Relaxed surfaces of NiPSe (P213)

Miller indices refer to the conventional cell with roughly a = 5.7 Å. A slab's termination, or an adsorbate's site, needn't be the most stable one. Unless it was free, the lattice is the bulk crystal's, which may come from another functional.

A (100) slab with CO2H added as an adsorbate (CHNi16O2P16Se16), relaxed in r2SCAN with the first 24 atoms held:
52
Lattice="5.6979 5.6979 0 -5.6979 5.6979 0 0 0 23.8734" pbc="T T F"
Se -4.954 4.954 5.668
Se 0.744 4.954 5.668
P -3.573 7.703 5.789
P 2.125 7.703 5.789
Ni -2.802 5.755 6.465
Ni 2.896 5.755 6.465
Ni 0.167 2.753 6.577
Ni 0.167 8.451 6.577
Se -2.131 3.485 6.817
Se -2.131 9.183 6.817
P -0.611 0.636 6.913
P -0.611 6.334 6.913
P 0.692 3.583 8.621
Se -3.534 6.436 8.619
Se 2.164 6.436 8.619
P 0.692 9.281 8.621
Ni -0.065 5.678 9.188
Ni 5.632 5.678 9.188
Ni -2.934 2.983 9.388
Ni 2.764 2.983 9.388
Se -0.679 2.239 9.922
P -2.191 5.075 9.89
P 3.507 5.075 9.89
Se -0.679 7.937 9.922
P 2.183 2.23 11.471
Se -5.02 5.095 11.456
Se 0.673 5.091 11.461
P 2.187 7.93 11.483
Ni -2.766 5.838 11.975
Ni 2.938 5.825 12.01
Ni 0.058 2.835 12.188
Ni 0.065 8.532 12.194
P -0.685 0.747 12.75
Se 3.532 3.572 12.726
Se -2.173 3.591 12.764
P -0.704 6.438 12.757
P 0.595 3.489 14.488
Se 2.078 6.383 14.543
P 0.61 9.218 14.485
Se -3.582 6.346 14.574
Ni -0.192 5.61 14.815
Ni 5.538 5.633 14.825
Ni -2.914 2.928 14.931
Ni 2.769 2.897 14.946
P 3.531 4.885 15.504
P -2.137 4.863 15.615
Se -0.752 2.124 15.746
Se -0.775 7.831 15.734
C 3.295 5.256 17.358
O 2.653 6.187 17.746
H -1.339 9.397 17.698
O 3.914 4.414 18.188

A (100) slab with CO2H added as an adsorbate (CHNi16O2P16Se16), relaxed in r2SCAN with the first 24 atoms held:
52
Lattice="5.6979 5.6979 0 -5.6979 5.6979 0 0 0 23.8734" pbc="T T F"
Se -4.954 4.954 5.668
Se 0.744 4.954 5.668
P -3.573 7.703 5.789
P 2.125 7.703 5.789
Ni -2.802 5.755 6.465
Ni 2.896 5.755 6.465
Ni 0.167 2.753 6.577
Ni 0.167 8.451 6.577
Se -2.131 3.485 6.817
Se -2.131 9.183 6.817
P -0.611 0.636 6.913
P -0.611 6.334 6.913
P 0.692 3.583 8.621
Se -3.534 6.436 8.619
Se 2.164 6.436 8.619
P 0.692 9.281 8.621
Ni -0.065 5.678 9.188
Ni 5.632 5.678 9.188
Ni -2.934 2.983 9.388
Ni 2.764 2.983 9.388
Se -0.679 2.239 9.922
P -2.191 5.075 9.89
P 3.507 5.075 9.89
Se -0.679 7.937 9.922
P 2.189 2.234 11.48
Se -5.022 5.089 11.462
Se 0.682 5.094 11.456
P 2.187 7.929 11.479
Ni -2.756 5.825 12.008
Ni 2.935 5.837 11.975
Ni 0.07 2.832 12.194
Ni 0.06 8.531 12.19
Se -2.155 3.582 12.733
P -0.684 6.442 12.746
P -0.701 0.74 12.76
Se 3.526 3.592 12.761
P 0.606 3.507 14.485
Se -3.629 6.385 14.543
P 0.596 9.177 14.472
Se 2.113 6.341 14.573
Ni -0.162 5.625 14.818
Ni 5.504 5.61 14.816
Ni 2.783 2.92 14.926
Ni 2.766 8.588 14.954
P -2.147 4.865 15.496
P 3.55 4.859 15.612
Se -0.775 2.118 15.733
Se -0.748 7.811 15.736
O -2.191 5.248 17.142
O -4.388 4.82 17.525
C -3.296 5.114 17.913
H -3.03 5.327 18.957
